Relaxed point defects in Sb16Se21S3 (P-1)

Each is one defect in a periodic cell, named by the atoms that it adds and removes. Nearby atoms may have rearranged, and its site needn't be the most stable one. Unless it was free, the lattice is the bulk crystal's, which may come from another functional.

K in place of one Sb atom (KS6Sb31Se42, charge -2), relaxed in r2SCAN+rVV10:
80
Lattice="14.0461 -0.0598 -0.0015 -5.0119 13.1232 -0.0068 4.5357 6.5214 11.9805" pbc="T T T"
Sb 3.119 11.124 0.344
Sb 10.229 1.329 0.435
Sb 0.697 7.936 0.475
S 2.798 1.679 0.575
Se 5.26 4.819 0.583
Se 7.495 8.074 0.639
Se 9.769 11.335 0.612
Se 0.903 10.363 1.546
Se 10.05 3.589 1.594
Se 3.025 13.47 1.565
Se -1.496 7.35 1.655
Sb 4.725 7.54 1.739
Sb 7.084 10.825 1.704
Sb 14.252 1.117 1.806
Sb 2.372 4.252 1.787
Se 4.431 10.218 2.484
Se 6.641 13.499 2.512
Se 13.912 3.659 2.551
Se 2.104 6.962 2.552
Se 5.73 2.055 3.478
Se 8.004 5.36 3.524
Se -1.518 11.91 3.492
S 10.29 8.575 3.673
Sb 8.391 2.743 4.162
Sb 12.796 9.112 4.235
Sb 1.105 12.491 4.216
Sb 10.703 5.956 4.302
Se 4.473 5.312 4.508
Se 6.771 8.597 4.481
Se 9.035 11.854 4.49
Se -2.772 15.193 4.495
Se 11.084 3.236 5.326
Se 1.566 9.759 5.312
Se 3.869 13.021 5.316
S 13.185 6.558 5.422
Sb 6.719 6.21 5.694
Sb 9.03 9.439 5.694
Sb 11.261 12.722 5.673
Sb -0.504 16.03 5.673
Sb 14.168 3.511 6.283
Sb 2.353 6.823 6.35
Sb 4.527 10.164 6.341
Sb 6.846 13.369 6.337
S 0.372 13.04 6.515
Se 9.736 6.53 6.649
Se 2.501 16.366 6.625
Se 12.01 9.822 6.675
Se 4.536 7.722 7.545
Se 9.12 14.269 7.5
Se 16.379 4.368 7.554
Se 6.794 10.997 7.555
Sb 2.883 13.655 7.635
Sb 12.451 7.103 7.728
Sb 0.717 10.439 7.672
Sb 5.231 16.898 7.739
S 3.241 11.031 8.338
Se 7.852 17.534 8.448
Se 15.072 7.69 8.472
Se 5.555 14.26 8.485
Se 11.456 12.592 9.416
Se -0.301 15.932 9.429
Se 6.919 6.091 9.472
Se 9.159 9.297 9.454
Sb 8.865 11.967 10.215
Sb 6.48 8.781 10.323
Se 14.913 12.628 10.255
Sb 11.141 15.263 10.258
Sb -0.704 18.554 10.256
Se 10.509 6.01 10.401
Se 12.698 9.241 10.409
Se 3.258 15.937 10.419
Se 8.435 14.682 11.347
Se 3.883 8.117 11.367
Se 6.205 11.455 11.356
S 10.822 17.852 11.425
Sb 10.452 8.436 11.583
Sb 12.765 11.676 11.586
Sb 15.047 14.964 11.607
Sb 3.22 18.332 11.571
K 3.076 11.161 11.785

K in place of one Sb atom (KS6Sb31Se42), relaxed in r2SCAN+rVV10:
80
Lattice="14.0461 -0.0598 -0.0015 -5.0119 13.1232 -0.0068 4.5357 6.5214 11.9805" pbc="T T T"
Sb 3.131 11.177 0.341
Sb 10.441 1.172 0.419
Sb 0.706 7.977 0.445
S 2.915 1.677 0.541
Se 5.141 4.877 0.641
Se 7.46 8.014 0.597
Se 9.773 11.393 0.642
Se 0.927 10.391 1.544
Sb 2.696 4.305 1.596
Se -1.479 7.35 1.636
Se 3.135 13.545 1.592
Se 10.756 3.511 1.748
Sb 7.133 10.656 1.706
Sb 14.12 1.032 1.792
Sb 4.666 7.663 1.767
Se 2.115 6.95 2.506
Se 4.44 10.272 2.497
Se 6.668 13.26 2.52
Se 13.01 3.432 2.591
Se 8.038 5.302 3.445
Se 5.725 2.029 3.471
Se -1.514 11.913 3.46
S 10.29 8.566 3.663
Sb 12.781 9.114 4.234
Sb 1.103 12.474 4.207
Sb 8.355 2.68 4.26
Sb 10.679 5.948 4.35
Se 4.426 5.313 4.431
Se -2.888 15.252 4.354
Se 6.772 8.6 4.462
Se 9.018 11.859 4.491
Se 1.576 9.739 5.308
Se 3.864 13.028 5.318
Se 11.02 3.257 5.447
S 13.165 6.574 5.455
Sb 6.72 6.188 5.582
Sb 11.231 12.789 5.581
Sb -0.636 16.055 5.586
Sb 9.054 9.419 5.694
Sb 4.535 10.132 6.349
Sb 14.084 3.54 6.352
Sb 2.304 6.837 6.356
Sb 6.838 13.371 6.389
S 0.385 13.012 6.509
Se 2.437 16.347 6.644
Se 9.678 6.547 6.67
Se 11.988 9.865 6.664
Se 16.345 4.355 7.541
Se 4.54 7.687 7.516
Se 9.12 14.278 7.526
Sb 0.708 10.452 7.649
Se 6.806 10.987 7.574
Sb 2.862 13.639 7.629
Sb 12.432 7.146 7.748
Sb 5.167 16.909 7.835
S 3.235 11.018 8.323
Se 15.056 7.686 8.483
Se 5.528 14.265 8.52
Se 7.796 17.564 8.503
Se 6.97 6.07 9.477
Se 9.247 9.337 9.499
Se 11.426 12.545 9.45
Se -0.295 15.962 9.467
Sb 8.806 12.003 10.168
Se 14.896 12.694 10.237
Sb -0.658 18.57 10.235
Sb 6.618 8.726 10.279
Sb 11.12 15.344 10.25
Se 10.533 6.064 10.461
Se 3.243 15.965 10.453
Se 12.872 9.243 10.573
Se 6.235 11.448 11.297
Se 8.422 14.746 11.333
Se 3.88 8.141 11.354
S 10.857 17.809 11.431
K 3.202 11.273 11.549
Sb 12.808 11.775 11.505
Sb 3.245 18.364 11.634
Sb 10.544 8.436 11.666
Sb 15.077 15.011 11.674

K in place of one Sb atom (KS6Sb31Se42, charge -1, atomic moments summing to 0.7 μB), relaxed in r2SCAN+rVV10:
80
Lattice="14.0461 -0.0598 -0.0015 -5.0119 13.1232 -0.0068 4.5357 6.5214 11.9805" pbc="T T T"
Sb 3.11 11.132 0.336
Sb 10.226 1.333 0.412
Sb 0.691 7.944 0.446
S 2.804 1.681 0.564
Se 5.266 4.826 0.605
Se 9.765 11.326 0.63
Se 7.494 8.07 0.675
Se 0.897 10.357 1.547
Se 10.105 3.609 1.574
Se -1.5 7.305 1.631
Se 3.034 13.479 1.568
Sb 2.385 4.269 1.74
Sb 4.703 7.565 1.737
Sb 7.063 10.833 1.711
Sb 14.249 1.099 1.77
Se 13.915 3.658 2.528
Se 2.082 6.955 2.537
Se 4.416 10.23 2.487
Se 6.647 13.515 2.501
Se 5.73 2.053 3.468
Se 8.001 5.356 3.513
Se -1.519 11.912 3.484
S 10.293 8.581 3.662
Sb 8.384 2.743 4.175
Sb 12.792 9.119 4.246
Sb 1.1 12.494 4.211
Sb 10.693 5.962 4.302
Se 4.461 5.313 4.494
Se 6.765 8.602 4.469
Se 9.032 11.867 4.482
Se -2.788 15.206 4.47
Se 11.076 3.245 5.32
Se 1.57 9.753 5.304
Se 3.874 13.022 5.306
S 13.172 6.567 5.417
Sb 6.709 6.214 5.677
Sb 9.026 9.445 5.679
Sb 11.262 12.736 5.657
Sb -0.513 16.028 5.654
Sb 14.176 3.51 6.3
Sb 4.533 10.161 6.335
Sb 6.861 13.366 6.337
Sb 2.353 6.814 6.351
S 0.372 13.04 6.505
Se 9.723 6.54 6.646
Se 2.491 16.364 6.62
Se 12.009 9.834 6.67
Se 4.537 7.717 7.54
Se 9.131 14.27 7.511
Se 16.386 4.358 7.564
Se 6.802 10.996 7.553
Sb 2.894 13.651 7.623
Sb 12.446 7.105 7.725
Sb 0.725 10.431 7.66
Sb 5.232 16.902 7.734
S 3.247 11.028 8.329
Se 7.845 17.54 8.45
Se 15.069 7.689 8.469
Se 5.555 14.262 8.477
Se 11.467 12.586 9.45
Se 6.923 6.083 9.48
Se 9.17 9.296 9.467
Se -0.301 15.923 9.462
Sb 8.875 11.959 10.222
Sb 6.491 8.771 10.303
Se 14.881 12.651 10.251
Sb 11.138 15.259 10.288
Sb -0.697 18.55 10.264
Se 10.509 6.01 10.41
Se 12.705 9.241 10.42
Se 3.253 15.935 10.425
Se 3.879 8.116 11.345
Se 6.201 11.46 11.325
Se 8.423 14.691 11.339
S 10.816 17.85 11.424
Sb 10.455 8.426 11.601
Sb 12.784 11.657 11.605
Sb 15.066 14.954 11.624
Sb 3.225 18.335 11.585
K 3.088 11.156 11.692
